Relaxed crystal structures

TiWNi6 (P-6m2), relaxed in r2SCAN:
{"group": "P-6m2", "cell": {"a": 5.02, "c": 4.214}, "sites": [["Ti", "1a", 0, 0, 0], ["W", "1d", "1/3", "2/3", 0.5], ["Ni", "3j", 0.5009, 0.4991, 0], ["Ni", "3k", 0.8299, 0.1701, 0.5]]}

Ti6Ni16Ge7 (Fm-3m), relaxed in r2SCAN:
{"group": "Fm-3m", "cell": {"a": 11.289}, "sites": [["Ti", "24e", 0.2012, 0, 0], ["Ni", "32f", 0.1656, 0.1656, 0.1656], ["Ni", "32f", 0.3818, 0.3818, 0.3818], ["Ge", "4b", 0.5, 0.5, 0.5], ["Ge", "24d", 0, 0.25, 0.25]]}

Hf3TiNi2 (Fd-3m), relaxed in r2SCAN:
{"group": "Fd-3m", "origin": 2, "cell": {"a": 11.766}, "sites": [["Hf", "48f", 0.4329, 0.125, 0.125], ["Ti", "16c", 0, 0, 0], ["Ni", "32e", 0.2095, 0.2095, 0.2095]]}

Mg3TiNi2 (Fd-3m), relaxed in r2SCAN:
{"group": "Fd-3m", "origin": 2, "cell": {"a": 11.561}, "sites": [["Mg", "48f", 0.4325, 0.125, 0.125], ["Ti", "16c", 0, 0, 0], ["Ni", "32e", 0.2043, 0.2043, 0.2043]]}

Ti6Ni17Si7 (Fm-3m), relaxed in r2SCAN:
{"group": "Fm-3m", "cell": {"a": 11.17}, "sites": [["Ti", "24e", 0.2164, 0, 0], ["Ni", "32f", 0.1663, 0.1663, 0.1663], ["Ni", "32f", 0.3817, 0.3817, 0.3817], ["Ni", "4a", 0, 0, 0], ["Si", "4b", 0.5, 0.5, 0.5], ["Si", "24d", 0, 0.25, 0.25]]}

Ti3Ni2Al (Fd-3m), relaxed in PBEsol:
{"group": "Fd-3m", "origin": 2, "cell": {"a": 11.036}, "sites": [["Ti", "48f", 0.433, 0.125, 0.125], ["Al", "16c", 0, 0, 0], ["Ni", "32e", 0.2138, 0.2138, 0.2138]]}

Ti3Ni20P6 (Fm-3m), relaxed in r2SCAN:
{"group": "Fm-3m", "cell": {"a": 10.956}, "sites": [["Ti", "4a", 0, 0, 0], ["Ti", "8c", 0.25, 0.25, 0.25], ["Ni", "32f", 0.3821, 0.3821, 0.3821], ["Ni", "48h", 0, 0.1747, 0.1747], ["P", "24e", 0.2617, 0, 0]]}

Ti3Ni20P6 (Fm-3m), relaxed in PBEsol:
{"group": "Fm-3m", "cell": {"a": 10.929}, "sites": [["Ti", "4a", 0, 0, 0], ["Ti", "8c", 0.25, 0.25, 0.25], ["Ni", "32f", 0.3821, 0.3821, 0.3821], ["Ni", "48h", 0, 0.1746, 0.1746], ["P", "24e", 0.262, 0, 0]]}

Ti3Ni20P6 (R3m), relaxed in r2SCAN:
{"group": "R3m", "cell": {"a": 7.696, "c": 18.902}, "sites": [["Ti", "9b", 0.1339, 0.8661, 0.0683], ["Ni", "9b", 0.8897, 0.1103, 0.9586], ["Ni", "3a", 0, 0, 0.1673], ["Ni", "3a", 0, 0, 0.8517], ["Ni", "9b", 0.777, 0.223, 0.0609], ["Ni", "9b", 0.2179, 0.7821, 0.9483], ["Ni", "3a", 0, 0, 0.3836], ["Ni", "3a", 0, 0, 0.6227], ["Ni", "9b", 0.4938, 0.5062, 0.1328], ["Ni", "9b", 0.5077, 0.4923, 0.877], ["Ni", "3a", 0, 0, 0.5028], ["P", "9b", 0.8328, 0.1672, 0.1708], ["P", "9b", 0.5036, 0.4964, 0.0007]]}

Ti3Ni20P6 (R3m), relaxed in r2SCAN:
{"group": "R3m", "cell": {"a": 7.802, "c": 18.955}, "sites": [["Ti", "3a", 0, 0, 0], ["Ti", "3a", 0, 0, 0.7429], ["Ti", "3a", 0, 0, 0.3143], ["Ni", "3a", 0, 0, 0.1984], ["Ni", "3a", 0, 0, 0.6146], ["Ni", "9b", 0.4849, 0.5151, 0.1243], ["Ni", "9b", 0.513, 0.487, 0.8716], ["Ni", "9b", 0.8622, 0.1378, 0.1131], ["Ni", "9b", 0.1505, 0.8495, 0.8998], ["Ni", "18c", 0.3597, 0.0188, 0.0034], ["P", "9b", 0.1704, 0.8296, 0.0861], ["P", "9b", 0.8325, 0.1675, 0.9084]]}
